Relaxed structures: R-3m Pt3Te4(0001) on P4/mbm YB4(100)

2 cells of Pt3Te4(0001) on 1 of YB4(100), with [1-210] along [001]; the film is strained by +2.5% and +0.4% in the plane and −1.8% along its normal. The learned potential PET-MAD placed the film on the substrate, for up to three pairs of terminations. DFT then relaxed up to 6 Å on each side of the interface, with the rest of the substrate held and the rest of the film rigid, and the same atoms of each slab alone.

The interface (32 B, 6 Pt, 8 Te and 8 Y atoms), relaxed in r2SCAN+rVV10:
54
Lattice="4.0133 0 0 0 7.0959 0 0 0 38.4" pbc="T T F"
Y 4.008 1.333 6.997
B 2.003 3.116 6.975
B 2.005 4.752 7.805
B 2.007 6.424 7.771
B 0.814 3.529 8.153
B 3.195 3.53 8.154
B 2.003 2.279 8.546
B 2.002 0.596 8.832
B 2.005 3.784 9.443
Y 4.012 5.738 9.454
B 2.007 0.262 10.525
Y 4.012 2.272 10.451
B 2.007 4.177 11.118
B 2.006 5.851 11.489
B 0.811 0.001 11.75
B 3.203 0 11.751
B 2.007 1.249 12.023
B 2.007 2.929 12.369
Y 0 4.841 13.043
B 2.007 6.823 12.999
Y 0 1.293 14.005
B 2.007 3.275 14.049
B 2.007 6.477 14.68
B 2.006 4.795 15.018
B 0.813 3.545 15.299
B 3.199 3.545 15.299
B 2.006 2.297 15.559
B 2.006 0.609 15.92
B 2.006 3.842 16.528
Y 4.013 5.796 16.576
B 2.005 0.263 17.618
Y 4.012 2.218 17.569
B 2.006 4.198 18.212
B 2.005 5.862 18.572
B 0.806 0.023 18.881
B 3.204 0.023 18.882
B 2.005 1.265 19.156
B 2.006 2.916 19.27
Y 4.01 4.796 20.04
B 2.005 6.828 20.052
Te 4.001 2.588 22.154
Te 1.998 6.293 22.198
Pt 4.003 4.969 23.279
Pt 1.994 1.475 23.443
Pt 4.002 0.274 24.846
Pt 1.996 3.839 24.76
Te 4.003 2.657 25.984
Te 1.995 6.168 25.988
Te 1.995 1.331 28.649
Te 4.001 4.879 28.649
Pt 4 0.133 30.006
Pt 1.993 3.681 30.006
Te 4.002 2.483 31.377
Te 1.995 6.031 31.377

The strained slab of R-3m Pt3Te4(0001) alone (6 Pt and 8 Te atoms), relaxed in r2SCAN+rVV10:
14
Lattice="4.0133 0 0 0 7.0959 0 0 0 22.4" pbc="T T F"
Te 3.993 2.707 6.611
Te 1.986 6.255 6.611
Pt 1.986 1.485 7.785
Pt 3.993 5.033 7.785
Pt 3.993 0.331 9.236
Pt 1.986 3.879 9.236
Te 3.993 2.666 10.421
Te 1.986 6.213 10.421
Te 1.986 1.43 13.079
Te 3.992 4.978 13.079
Pt 3.991 0.232 14.436
Pt 1.984 3.78 14.436
Te 3.993 2.582 15.808
Te 1.986 6.13 15.808

The interface (32 B, 6 Pt, 8 Te and 8 Y atoms), relaxed in r2SCAN+rVV10:
54
Lattice="4.0133 0 0 0 7.0959 0 0 0 38.4" pbc="T T F"
Y 4.008 1.333 7.145
B 2.003 3.116 7.123
B 2.007 6.424 7.919
B 2.005 4.752 7.954
B 0.814 3.529 8.302
B 3.195 3.53 8.303
B 2.003 2.279 8.695
B 2.002 0.596 8.98
B 2.005 3.784 9.591
Y 4.012 5.738 9.602
Y 4.012 2.272 10.599
B 2.007 0.262 10.674
B 2.007 4.177 11.267
B 2.006 5.851 11.637
B 0.811 0.001 11.898
B 3.203 0 11.899
B 2.007 1.249 12.172
B 2.007 2.929 12.517
B 2.007 6.823 13.147
Y 0 4.841 13.192
Y 0 1.293 14.153
B 2.007 3.275 14.198
B 2.007 6.477 14.828
B 2.007 4.789 15.175
B 0.813 3.541 15.447
B 3.2 3.54 15.45
B 2.004 2.296 15.713
B 1.992 0.61 16.047
B 2.005 3.817 16.695
Y 0.001 5.799 16.703
B 2.003 0.27 17.733
Y 0.005 2.24 17.719
B 1.996 4.178 18.387
B 2.004 5.861 18.721
B 3.208 0.028 18.948
B 0.816 0.026 19.002
B 2.017 1.244 19.279
B 2.017 2.91 19.522
Y 3.961 4.856 20.176
B 2.059 6.84 20.188
Te 1.762 3.268 21.886
Te 3.248 7.043 22.18
Pt 3.381 4.751 23.48
Pt 1.454 1.193 23.635
Te 3.558 2.499 24.92
Te 1.249 5.972 24.915
Te 3.444 0.013 27.476
Te 1.437 3.561 27.476
Pt 1.438 1.217 28.67
Pt 3.444 4.765 28.67
Pt 3.446 2.415 30.121
Pt 1.439 5.963 30.121
Te 3.447 0.074 31.281
Te 1.44 3.622 31.281

The strained slab of R-3m Pt3Te4(0001) alone (6 Pt and 8 Te atoms), relaxed in r2SCAN+rVV10:
14
Lattice="4.0133 0 0 0 7.0959 0 0 0 22.4" pbc="T T F"
Te 1.358 3.423 6.638
Te 3.365 6.971 6.638
Pt 1.358 1.079 8
Pt 3.365 4.627 8
Te 3.365 2.268 9.349
Te 1.358 5.816 9.349
Te 1.362 3.513 11.998
Te 3.369 7.061 11.998
Pt 1.363 1.169 13.192
Pt 3.369 4.717 13.192
Pt 3.371 2.367 14.643
Pt 1.364 5.915 14.643
Te 3.372 0.025 15.803
Te 1.365 3.573 15.803
